Relaxed surfaces of PbNiO3 (R3c)

Miller indices refer to the conventional cell with roughly a = 5.4 Å, c = 14.1 Å. A slab's termination, or an adsorbate's site, needn't be the most stable one. Unless it was free, the lattice is the bulk crystal's, which may come from another functional.

A (0001) slab (6 Ni, 18 O and 6 Pb atoms, net moment 2 μB), relaxed in r2SCAN+U with the first 10 atoms held:
30
Lattice="5.3813 0 0 -2.6907 4.6603 0 0 0 27.9322" pbc="T T F"
Ni 0 3.107 11.93
O -0.685 1.448 12.913
O 1.779 3.343 12.913
O -1.094 4.53 12.913
Pb 2.691 1.553 13.643
Ni 0 0 14.289
O 3.602 0.236 15.273
O 1.094 1.423 15.273
O 3.376 3.001 15.273
Pb 0 3.107 16.003
Ni 0.002 0.003 7.801
O 1.791 0.191 8.21
O 4.324 1.459 8.21
O 1.958 3.02 8.21
Pb 0.001 3.109 8.972
Ni 2.691 1.556 9.417
O 0.952 1.777 10.559
O -1.627 2.95 10.558
O 0.677 4.596 10.56
Pb 0 0.001 11.271
Ni 2.685 1.557 16.689
O 1.562 3.018 17.638
O -0.866 1.803 17.666
O -0.723 4.489 17.67
Pb 2.654 4.654 18.633
Ni -0.039 3.107 18.877
O 0.614 1.673 19.879
O -1.655 3.257 19.895
O 0.872 4.4 19.881
Pb 2.639 1.554 20.867

A (11-20) slab (8 Ni, 24 O and 8 Pb atoms), relaxed in r2SCAN+U:
40
Lattice="5.6505 0 0 0.5255 7.7853 0 0 0 24.6804" pbc="T T F"
O 1.72 1.811 7.514
O 3.668 6.037 7.491
O 4.949 3.58 7.57
Pb 2.826 0.118 8.327
Pb 2.976 3.655 8.305
Ni 5.375 5.469 8.337
Ni 5.555 1.878 8.379
O 5.683 7.477 8.799
O 1.46 4.781 9.255
O 3.709 1.885 9.369
O 4.342 4.859 9.953
O 0.727 1.979 10.173
O 2.692 7.425 10.314
Pb 0.53 7.744 10.902
Pb 5.89 3.875 11.027
Ni 2.774 5.52 10.999
Ni 2.569 1.583 11.072
O 2.423 3.554 11.668
O 0.894 5.853 11.87
O 4.171 0.913 12.096
O 1.345 0.913 12.605
O 3.72 5.853 12.831
O 5.249 3.554 13.034
Ni 5.394 1.583 13.629
Pb 3.064 3.875 13.674
Ni 5.599 5.52 13.703
Pb 3.355 7.743 13.799
O 5.517 7.425 14.386
O 3.551 1.979 14.528
O 1.516 4.858 14.748
O 0.881 1.885 15.333
O 4.285 4.781 15.446
O 2.857 7.477 15.902
Ni 2.727 1.879 16.322
Pb 5.649 0.118 16.374
Pb 5.8 3.655 16.396
Ni 2.548 5.47 16.364
O 2.121 3.581 17.131
O 4.543 1.811 17.187
O 0.841 6.038 17.211

A (11-23) slab (10 Ni, 30 O and 10 Pb atoms, net moment 1.9 μB), relaxed in r2SCAN+U with the first 15 atoms held:
50
Lattice="5.6505 0 0 2.5625 8.9615 0 0 0 25.7871" pbc="T T F"
O 4.142 8.264 10.826
O 2.448 2.667 10.985
Pb 5.941 3.148 11.565
Ni 5.627 0.007 11.885
O 3.753 0.679 12.59
Pb 3.116 5.572 12.733
O 5.273 6.325 12.749
O 4.405 3.697 12.946
O 0.928 1.46 12.967
Ni 2.802 2.43 13.054
O 1.58 4.15 13.164
O 2.448 7.515 13.323
Pb 5.941 7.996 13.902
Ni 5.627 4.854 14.222
O 3.753 5.526 14.928
Ni 4.945 8.595 7.635
O 0.59 0.013 7.977
O 2.092 5.558 8.054
O 1.137 2.881 8.197
Pb 5.72 4.797 8.21
O 3.639 0.729 8.391
Ni 5.297 1.746 8.423
O 4.188 3.364 8.395
O 4.913 6.821 8.436
Pb 2.768 7.233 9.217
Ni 2.567 4.012 9.446
O 6.333 4.827 10.306
O 5.27 1.49 10.414
Pb 3.116 0.729 10.458
O 3.505 5.561 10.57
O 6.939 7.783 10.64
Ni 5.329 6.56 10.751
Pb 0.611 1.462 15.09
O 2.74 2.237 15.086
O 6.577 6.314 15.255
O 4.422 8.558 15.293
Ni 2.807 7.288 15.372
O 4.687 0.043 15.451
O 5.564 3.414 15.564
Pb 3.358 3.917 16.355
Ni 3.182 0.801 16.578
O 1.164 1.515 17.275
O 2.686 7.056 17.341
Pb 6.311 6.324 17.379
Ni 5.864 3.182 17.527
O 4.197 2.291 17.558
O 1.696 4.307 17.64
O 4.886 4.771 17.813
O 5.549 8.22 17.966
Pb 3.453 8.673 18.642

A (01-12) slab (6 Ni, 18 O and 6 Pb atoms, net moment 0.2 μB), relaxed in r2SCAN+U with the first 10 atoms held:
30
Lattice="5.3813 0 0 0 5.6505 0 0 0 24.5148" pbc="T T F"
O 0.685 2.448 11.103
O 2.006 5.273 11.103
Pb 0 0.29 11.416
Pb 2.691 3.116 11.416
O 3.785 1.58 12.421
O 4.287 4.405 12.421
Ni 0 2.802 13.069
Ni 2.691 5.627 13.069
O 0.911 0.928 13.412
O 1.779 3.753 13.412
O 4.705 2.197 7.191
O 3.245 4.965 7.185
Pb 5.334 0.022 7.415
Pb 2.789 2.918 7.659
O 1.638 1.349 8.499
O 1.096 4.107 8.563
Ni 0.046 2.504 9.161
Ni 2.686 5.391 9.17
O 4.499 0.657 9.489
O 3.67 3.518 9.572
O 3.354 5.59 14.914
O 4.758 2.807 14.955
Pb 5.37 0.593 15.339
Pb 2.695 3.379 15.332
O 1.637 1.805 16.399
O 1.162 4.732 16.377
Ni 2.773 0.252 16.807
Ni 5.242 3.17 16.867
O 4.337 1.261 17.139
O 3.609 4.213 17.164

A (10-14) slab (8 Ni, 24 O and 8 Pb atoms), relaxed in r2SCAN+U with the first 16 atoms held:
40
Lattice="5.3813 0 0 0 7.803 0 0 0 24.9778" pbc="T T F"
Pb 0 0.02 10.53
Pb 0 3.921 10.53
Ni 2.691 1.648 10.955
Ni 2.691 5.55 10.955
O 2.006 3.564 11.175
O 3.376 7.466 11.175
O 1.094 0.92 12.13
O 4.287 4.821 12.13
O 3.602 1.865 12.848
O 1.779 5.766 12.848
Pb 2.691 3.731 13.349
Pb 2.691 7.633 13.349
Ni 0 1.458 13.774
Ni 0 5.359 13.774
O 0.685 3.374 13.994
O 4.696 7.275 13.994
O 3.583 1.95 7.125
O 1.672 6.32 7.164
Pb 2.741 4.141 7.47
Pb 2.705 0.176 7.789
Ni 5.242 1.868 8.215
O 0.665 3.748 8.284
Ni 0.101 5.754 8.257
O 4.741 7.613 8.362
O 1.553 1.154 9.295
O 3.822 4.998 9.288
O 4.454 2.034 10.044
O 0.944 5.967 10.056
O 1.563 0.766 14.893
O 3.818 4.666 14.895
O 4.324 1.697 15.729
O 1.059 5.599 15.729
Pb 0.048 3.519 16.225
Pb 5.335 7.42 16.225
Ni 2.603 1.278 16.481
Ni 2.78 5.179 16.48
O 2.095 3.246 16.673
O 3.287 7.15 16.674
O 1.145 0.839 17.457
O 4.238 4.741 17.457

A (10-17) slab (12 Ni, 36 O and 12 Pb atoms, net moment 0.1 μB), relaxed in r2SCAN+U with the first 24 atoms held:
60
Lattice="5.3813 0 0 -2.6907 11.8542 0 0 0 26.0083" pbc="T T F"
O -1.779 9.935 10.921
Pb 0 0.013 10.964
Ni 2.691 1.696 10.989
O -1.094 5.057 11.376
O 0.685 11.674 11.676
O 1.779 6.145 11.849
Pb 2.691 8.078 11.892
Ni 0 9.76 11.917
O 1.094 1.268 12.304
O -0.685 7.884 12.603
O 3.602 2.356 12.776
Pb 2.691 4.288 12.82
Ni 0 5.971 12.845
O 1.596 9.332 13.232
O 0.685 4.094 13.531
Pb 2.691 0.499 13.747
O -0.911 10.421 13.704
Ni 0 2.181 13.773
O 3.785 5.543 14.16
O 4.696 0.305 14.459
O 0.911 6.631 14.632
Pb 0 8.563 14.675
Ni 2.691 10.246 14.7
O 1.596 1.753 15.087
Pb 2.685 3.296 7.107
O 3.536 1.138 7.222
O 0.681 2.912 7.939
O -0.808 9.35 8.129
Ni -0.131 1.187 8.263
Pb 0.063 11.316 8.282
O 3.655 4.528 8.673
O 2.128 11.086 8.784
O 1.053 5.745 9.001
Pb 0 7.516 9.226
Ni 2.857 9.301 9.196
O 1.587 0.72 9.519
Pb -0.024 3.851 9.814
O 3.344 7.416 9.758
O 4.455 1.804 9.989
Ni 2.685 5.447 10.096
O 1.134 8.893 10.381
O 1.924 3.608 10.75
O 3.378 8.395 15.389
O 4.304 2.867 15.637
Pb 0.035 4.732 15.644
Ni 2.729 6.414 15.78
O 1.083 9.916 15.917
O 2.046 4.448 16.205
Ni 2.575 2.639 16.519
O -1.638 11.012 16.481
Pb -0.068 1.018 16.618
O -0.983 6.088 16.905
O 3.265 0.879 17.114
O 1.837 7.301 17.446
Ni 0.058 10.855 17.366
Pb 2.695 9.221 17.452
O 1.14 2.401 17.606
Ni 0.002 7.361 17.827
O -0.619 9.147 18.061
O 1.563 10.725 18.386

A (11-26) slab (12 Ni, 36 O and 12 Pb atoms, net moment 2 μB), relaxed in r2SCAN+U with the first 20 atoms held:
60
Lattice="7.803 0 0 -3.7112 8.55 0 0 0 24.1617" pbc="T T F"
O 5.392 0.762 10.758
O 4.135 3.231 10.908
Pb 0.591 5.337 10.855
Pb 4.492 5.337 10.855
O 2.626 6.363 11.028
Ni 2.219 2.657 11.342
Ni 6.121 2.657 11.342
O 0.233 1.937 11.359
O -2.221 7.246 11.48
O -1.276 4.642 11.629
O 1.681 4.232 12.532
Pb 0.591 0.256 12.629
Pb 4.492 0.256 12.629
O 0.424 6.7 12.682
O 2.626 1.282 12.802
O 4.325 5.407 13.133
Ni -1.492 6.126 13.116
Ni 2.409 6.126 13.116
O 5.582 2.166 13.254
O 2.816 8.111 13.403
Pb 4.325 7.105 7.154
O 1.516 2.516 7.396
O 0.057 4.816 7.429
Pb 0.41 6.932 7.543
O -1.355 7.965 7.503
Ni 1.964 4.219 7.841
O 3.971 3.672 7.851
O 5.237 0.233 7.964
Ni -1.822 4.311 8.014
O 2.357 6.068 7.972
O -2.437 5.892 8.942
Pb 4.235 1.873 8.976
Pb 0.457 1.86 9.072
O 4.131 8.317 9.054
O 6.333 2.833 9.197
Ni -1.703 7.741 9.57
Ni 2.241 7.777 9.623
O 1.512 3.803 9.73
O 0.229 7.059 9.713
O 2.451 1.148 9.913
O -2.061 7.673 14.286
Pb 0.768 3.678 14.388
Pb 4.719 3.716 14.41
O 0.42 1.58 14.462
O -1.066 4.824 14.527
O 4.322 0.403 14.917
Ni 2.386 1.011 14.944
Ni 6.315 1.102 14.974
O 1.916 5.693 15.012
O 2.83 3.046 15.189
O 5.873 2.836 16.029
Pb 0.89 7.24 16.09
Pb -2.902 7.302 16.264
O 4.535 5.191 16.425
O 2.842 8.131 16.442
Ni -1.159 4.503 16.488
Ni 2.575 4.524 16.46
O 0.643 3.899 16.572
O 2.014 0.329 16.752
O -0.743 6.238 16.985

A (01-15) slab (10 Ni, 30 O and 10 Pb atoms, net moment 0.9 μB), relaxed in r2SCAN+U with the first 20 atoms held:
50
Lattice="5.3813 0 0 2.6907 9.0888 0 0 0 26.1301" pbc="T T F"
O 3.376 6.901 10.84
O 4.47 1.985 11.066
Pb 5.381 7.37 11.409
Ni 5.381 3.825 11.558
O 6.476 5.551 11.66
O 2.006 0.365 12.05
O 3.602 4.538 12.276
Pb 5.381 0.834 12.619
Ni 2.691 6.378 12.768
O 6.978 8.104 12.87
O 6.066 2.918 13.26
O 4.47 7.091 13.486
Pb 2.691 3.387 13.829
Ni 5.381 8.931 13.978
O 3.785 1.569 14.08
O 2.006 5.471 14.47
O 0.911 0.555 14.696
Pb 5.381 5.94 15.039
Ni 5.381 2.395 15.188
O 4.287 4.122 15.29
O 7.583 8.309 7.453
O 6.027 3.658 7.56
Pb 5.597 8.728 7.981
O 4.509 6.945 8.139
Ni 5.509 5.313 8.199
O 3.351 1.701 8.471
O 1.842 6.019 8.756
Pb 5.393 2.223 8.927
Ni 2.793 7.687 9.088
O 1.104 0.329 9.241
O 4.66 4.369 9.66
O 6.438 8.512 9.99
Pb 2.657 4.77 10.226
Ni 2.715 1.264 10.389
O 1.58 2.951 10.467
O 6.078 8.022 15.61
O 1.756 3.134 15.881
Pb 2.708 8.439 16.214
Ni 2.698 4.981 16.419
O 3.857 6.688 16.554
O 4.641 1.515 16.856
O 6.299 5.705 17.116
Pb 2.657 2.141 17.522
Ni 5.526 7.631 17.494
O 1.71 0.185 17.698
O 3.421 4.05 18.082
O 7.209 8.33 18.236
Ni 5.45 0.89 18.539
O 0.977 2.497 18.925
Pb 5.447 4.551 18.866
